Relaxed structures: Fm-3m NiSi2(111) on F-43m GaN(100)

5 cells of NiSi2(111) on 6 of GaN(100), with [1-21] along [01-1]; the film is strained by +0.4% and −3.4% in the plane and +1.3% along its normal. The learned potential PET-MAD placed the film on the substrate, for up to three pairs of terminations. DFT then relaxed up to 6 Å on each side of the interface, with the rest of the substrate held and the rest of the film rigid, and the same atoms of each slab alone.

The interface (54 Ga, 54 N, 20 Ni and 40 Si atoms), relaxed in r2SCAN+rVV10:
168
Lattice="0 6.359 0 -9.5386 -3.1795 0 0 0 46.08" pbc="T T F"
Ga -7.947 -1.59 7.121
Ga -4.768 1.589 7.121
Ga -1.588 4.769 7.121
N -6.281 -1.588 7.689
N -9.461 1.591 7.689
N -6.438 1.592 7.683
N -3.102 1.591 7.689
N -0.079 1.592 7.683
N -3.258 4.771 7.683
Ga -9.537 0.001 8.816
Ga -6.36 0.003 8.816
Ga -3.178 0 8.816
Ga -0.001 0.003 8.816
Ga -6.358 3.18 8.816
Ga -3.18 3.183 8.816
N -7.949 0.005 9.945
N -4.769 -0.003 9.944
N -1.59 0.005 9.945
N -7.949 3.177 9.944
N -4.769 3.185 9.945
N -1.589 3.177 9.944
Ga -7.948 -1.589 11.065
Ga -4.769 -1.589 11.066
Ga -7.948 1.591 11.066
Ga -4.769 1.591 11.065
Ga -1.589 1.591 11.066
Ga -1.589 4.771 11.065
N -6.359 -1.59 12.184
N -6.359 1.59 12.184
N -3.179 1.59 12.184
N 0 1.59 12.184
N -3.179 4.769 12.184
N 0 4.769 12.184
Ga -6.359 0 13.309
Ga -3.179 0 13.309
Ga 0 0 13.309
Ga -6.359 3.179 13.309
Ga -3.179 3.18 13.309
Ga 0 3.179 13.309
N -7.949 0 14.433
N -4.769 0 14.433
N -1.59 0 14.433
N -7.949 3.179 14.433
N -4.769 3.18 14.433
N -1.59 3.179 14.433
Ga -7.949 -1.59 15.557
Ga -4.769 -1.59 15.557
Ga -7.949 1.59 15.557
Ga -4.769 1.59 15.557
Ga -1.59 1.59 15.557
Ga -1.59 4.769 15.557
N -6.359 -1.59 16.681
N -6.359 1.59 16.681
N -3.179 1.59 16.681
N 0 1.59 16.681
N -3.179 4.769 16.681
N 0 4.769 16.681
Ga -6.359 0 17.805
Ga -3.179 0 17.805
Ga 0 0 17.805
Ga -6.359 3.179 17.805
Ga -3.179 3.18 17.805
Ga 0 3.179 17.805
N -7.949 0 18.929
N -4.769 0 18.929
N -1.59 0 18.929
N -7.949 3.179 18.929
N -4.769 3.18 18.929
N -1.59 3.179 18.929
Ga -7.949 -1.59 20.053
Ga -4.769 -1.59 20.053
Ga -7.949 1.59 20.053
Ga -4.769 1.59 20.053
Ga -1.59 1.59 20.053
Ga -1.59 4.769 20.053
N -6.354 -1.587 21.177
N -6.359 1.586 21.163
N -3.172 1.588 21.18
N -0.005 1.584 21.171
N -3.174 4.755 21.186
N -0.009 4.763 21.167
Ga -6.342 0.007 22.294
Ga -3.167 -0.008 22.305
Ga -6.33 3.171 22.276
Ga -3.16 3.168 22.324
Ga -0.042 3.175 22.283
Ga -0.02 6.348 22.283
N -7.983 0.009 23.367
N -4.756 0.018 23.412
N -1.578 -0.029 23.432
N -7.934 3.173 23.363
N -4.766 3.155 23.426
N -1.576 3.149 23.489
Ga -7.985 -1.59 24.437
Ga -7.963 1.591 24.461
Ga -4.732 4.759 24.528
Ga -1.573 1.528 24.589
Ga -4.705 1.589 24.575
Ga -1.627 4.757 24.64
N -6.412 -1.471 25.542
N -6.351 1.495 25.603
N -3.22 4.703 25.63
N -9.491 -1.721 25.697
N -9.479 1.704 25.697
N -3.155 1.469 25.765
Si -6.546 -0.004 26.638
Ga -6.63 3.182 26.568
Ga -9.053 -0.009 26.754
Si -9.352 3.168 26.791
Ga -3.47 -0.387 26.943
Si -2.651 1.953 27.341
Si -1.554 3.973 28.211
Si -5.323 3.956 28.308
Ni -1.522 -0.078 28.483
Ni -5.34 -0.196 28.62
Ni -7.519 3.091 28.761
Ni -9.283 -0.202 29.105
Ni -3.496 3.027 29.087
Si -5.479 1.883 29.548
Si -7.287 -1.134 29.566
Si -3.432 -1.108 29.573
Si -9.237 1.966 29.602
Si -1.591 1.902 29.723
Si -5.355 -0.203 31.001
Si -1.532 -0.202 31.007
Si -7.3 2.994 31.025
Si -9.156 -0.223 31.268
Si -3.448 2.945 31.273
Ni -5.401 1.911 31.948
Ni -3.427 5.14 31.942
Ni -7.206 -1.255 31.978
Ni -1.537 1.883 32.047
Ni -9.192 1.951 31.979
Si -5.331 4.074 32.745
Si -9.137 -2.286 32.787
Si -7.274 0.902 32.762
Si -3.484 0.89 32.787
Si -1.548 4.07 32.758
Si -7.261 -1.226 34.304
Si -9.169 1.954 34.304
Si -5.354 1.954 34.304
Si -1.538 1.954 34.304
Si -3.446 5.133 34.304
Ni -9.17 -2.262 35.086
Ni -7.262 0.918 35.086
Ni -3.447 0.918 35.086
Ni -5.354 4.097 35.086
Ni -1.539 4.097 35.086
Si -9.17 -0.12 35.911
Si -5.354 -0.12 35.911
Si -1.539 -0.12 35.911
Si -7.262 3.059 35.911
Si -3.447 3.059 35.911
Si -9.17 -2.27 37.452
Si -7.263 0.91 37.452
Si -3.447 0.91 37.452
Si -5.355 4.089 37.452
Si -1.54 4.089 37.452
Ni -9.171 -0.125 38.203
Ni -5.355 -0.125 38.203
Ni -1.54 -0.125 38.203
Ni -7.263 3.055 38.203
Ni -3.447 3.055 38.203
Si -7.262 -1.162 38.986
Si -9.17 2.017 38.986
Si -5.355 2.017 38.986
Si -1.539 2.017 38.986
Si -3.447 5.197 38.986

The strained slab of Fm-3m NiSi2(111) alone (20 Ni and 40 Si atoms), relaxed in r2SCAN+rVV10:
60
Lattice="0 6.359 0 -9.5386 -3.1795 0 0 0 24" pbc="T T F"
Si -9.142 -2.391 6.606
Si -7.235 0.789 6.606
Si -3.419 0.789 6.606
Si -5.327 3.968 6.606
Si -1.512 3.968 6.606
Ni -9.142 -0.254 7.338
Ni -5.326 -0.253 7.338
Ni -1.511 -0.254 7.338
Ni -7.234 2.926 7.338
Ni -3.419 2.926 7.338
Si -7.234 -1.29 8.072
Si -9.142 1.889 8.071
Si -5.327 1.889 8.071
Si -1.511 1.889 8.071
Si -3.419 5.069 8.071
Si -9.145 -0.244 9.622
Si -5.329 -0.244 9.622
Si -1.514 -0.243 9.622
Si -7.237 2.936 9.622
Si -3.422 2.936 9.622
Ni -7.239 -1.283 10.431
Ni -9.147 1.897 10.431
Ni -5.331 1.897 10.431
Ni -1.516 1.897 10.431
Ni -3.424 5.076 10.431
Si -9.146 -2.319 11.231
Si -7.239 0.861 11.231
Si -3.423 0.86 11.231
Si -5.331 4.04 11.231
Si -1.516 4.04 11.231
Si -7.24 -1.268 12.764
Si -9.148 1.912 12.764
Si -5.332 1.912 12.764
Si -1.517 1.912 12.764
Si -3.425 5.091 12.764
Ni -9.149 -2.304 13.546
Ni -7.241 0.876 13.546
Ni -3.425 0.876 13.546
Ni -5.333 4.055 13.546
Ni -1.518 4.055 13.546
Si -9.148 -0.162 14.37
Si -5.333 -0.162 14.37
Si -1.518 -0.162 14.37
Si -7.241 3.017 14.37
Si -3.425 3.017 14.37
Si -9.149 -2.312 15.912
Si -7.241 0.868 15.912
Si -3.426 0.868 15.912
Si -5.333 4.047 15.912
Si -1.518 4.047 15.912
Ni -9.149 -0.167 16.663
Ni -5.334 -0.167 16.663
Ni -1.518 -0.167 16.663
Ni -7.241 3.013 16.663
Ni -3.426 3.013 16.663
Si -7.241 -1.204 17.446
Si -9.149 1.975 17.446
Si -5.333 1.975 17.446
Si -1.518 1.975 17.446
Si -3.425 5.155 17.446

The interface (54 Ga, 54 N, 20 Ni and 40 Si atoms), relaxed in r2SCAN+rVV10:
168
Lattice="0 6.359 0 -9.5386 -3.1795 0 0 0 46.08" pbc="T T F"
N -6.423 1.591 6.784
N -0.064 1.591 6.784
N -3.243 4.771 6.784
Ga -9.533 -2.916 7.995
Ga -9.533 -0.264 8
Ga -3.174 -0.264 8
Ga -6.354 0.264 7.995
Ga -6.354 2.916 8
Ga -3.174 3.443 7.995
N -7.947 -0.003 9.103
N -4.769 0.005 9.102
N -1.588 -0.003 9.103
N -7.949 3.184 9.102
N -4.768 3.177 9.103
N -1.59 3.185 9.102
Ga -7.931 -1.589 10.24
Ga -4.786 -1.589 10.235
Ga -7.966 1.59 10.235
Ga -4.752 1.591 10.24
Ga -1.607 1.59 10.235
Ga -1.572 4.77 10.24
N -6.36 1.59 11.342
N -0.001 1.59 11.342
N -3.18 4.77 11.342
N -6.358 -1.589 11.357
N -3.179 1.59 11.357
N 0.001 4.77 11.357
Ga -6.359 0 12.477
Ga -3.179 0 12.477
Ga 0 0 12.477
Ga -6.359 3.179 12.477
Ga -3.179 3.18 12.477
Ga 0 3.179 12.477
N -7.949 0 13.601
N -4.769 0 13.601
N -1.59 0 13.601
N -7.949 3.179 13.601
N -4.769 3.18 13.601
N -1.59 3.179 13.601
Ga -7.949 -1.59 14.725
Ga -4.769 -1.59 14.725
Ga -7.949 1.59 14.725
Ga -4.769 1.59 14.725
Ga -1.59 1.59 14.725
Ga -1.59 4.769 14.725
N -6.359 -1.59 15.849
N -6.359 1.59 15.849
N -3.179 1.59 15.849
N 0 1.59 15.849
N -3.179 4.769 15.849
N 0 4.769 15.849
Ga -6.359 0 16.973
Ga -3.179 0 16.973
Ga 0 0 16.973
Ga -6.359 3.179 16.973
Ga -3.179 3.18 16.973
Ga 0 3.179 16.973
N -7.949 0 18.097
N -4.769 0 18.097
N -1.59 0 18.097
N -7.949 3.179 18.097
N -4.769 3.18 18.097
N -1.59 3.179 18.097
Ga -7.949 -1.59 19.221
Ga -4.769 -1.59 19.221
Ga -7.949 1.59 19.221
Ga -4.769 1.59 19.221
Ga -1.59 1.59 19.221
Ga -1.59 4.769 19.221
N -6.359 -1.59 20.346
N -6.359 1.59 20.346
N -3.179 1.59 20.346
N 0 1.59 20.346
N -3.179 4.769 20.346
N 0 4.769 20.346
Ga -6.387 -0.003 21.464
Ga -3.144 -0.002 21.454
Ga -0.001 0 21.462
Ga -6.379 3.18 21.482
Ga -3.155 3.178 21.469
Ga -0.014 3.179 21.462
N -4.757 -0.021 22.509
N -7.988 0 22.588
N -1.564 -0.004 22.6
N -7.984 3.184 22.612
N -4.757 3.169 22.57
N -1.573 3.177 22.617
Ga -4.728 -1.575 23.642
Ga -4.74 1.54 23.621
Ga -8.011 -1.575 23.736
Ga -8.017 1.581 23.727
Ga -1.556 1.578 23.749
Ga -1.563 4.775 23.751
N -6.362 -1.581 24.707
N -6.372 1.559 24.694
N -3.168 1.505 24.772
N -3.158 4.767 24.819
N -0.017 1.618 24.979
N -0.02 4.774 24.965
Ga -6.218 -0.009 25.713
Ga -3.554 3.099 25.836
Ga -6.015 3.155 25.803
Ga -3.142 -0.032 25.978
Ga -9.324 3.184 26.127
Ga -0.268 3.202 26.168
N -4.804 0.02 26.874
N -7.558 3.19 26.903
N -2.052 3.101 27.137
Si -1.315 0.148 28.211
Si -8.718 0.223 28.363
Si -3.138 3.531 28.415
Si -5.025 0.263 28.512
Si -6.984 3.471 28.462
Ni -1.228 2.335 29.063
Ni -6.934 -0.773 29.342
Ni -3.103 -0.796 29.344
Ni -8.93 2.349 29.263
Ni -5.022 2.443 29.3
Si -8.877 -1.828 29.876
Si -6.955 1.394 29.926
Si -3.133 1.367 29.94
Si -1.233 4.494 29.955
Si -5.045 4.578 30.008
Si -1.238 2.421 31.41
Si -8.872 2.435 31.512
Si -5.032 2.463 31.532
Si -6.943 -0.729 31.558
Si -3.123 -0.731 31.562
Ni -8.886 -1.774 32.295
Ni -6.958 1.426 32.342
Ni -3.115 1.417 32.344
Ni -1.219 4.553 32.33
Ni -5.035 4.606 32.389
Si -8.85 0.362 33.108
Si -5.038 0.393 33.105
Si -1.225 0.358 33.101
Si -3.133 3.549 33.123
Si -6.96 3.565 33.1
Si -8.856 -1.74 34.656
Si -6.949 1.439 34.656
Si -3.133 1.439 34.656
Si -5.041 4.619 34.656
Si -1.225 4.619 34.656
Ni -8.857 0.403 35.438
Ni -5.042 0.403 35.438
Ni -1.226 0.403 35.438
Ni -6.949 3.582 35.438
Ni -3.134 3.582 35.438
Si -6.949 -0.635 36.262
Si -3.134 -0.635 36.262
Si -8.857 2.544 36.262
Si -5.042 2.544 36.262
Si -1.226 2.544 36.262
Si -8.857 0.395 37.804
Si -5.042 0.395 37.804
Si -1.227 0.395 37.804
Si -6.95 3.574 37.804
Si -3.134 3.574 37.804
Ni -6.95 -0.64 38.555
Ni -3.135 -0.64 38.555
Ni -8.858 2.54 38.555
Ni -5.042 2.54 38.555
Ni -1.227 2.54 38.555
Si -8.857 -1.677 39.338
Si -5.042 -1.677 39.338
Si -6.949 1.502 39.338
Si -3.134 1.502 39.338
Si -1.226 4.682 39.338
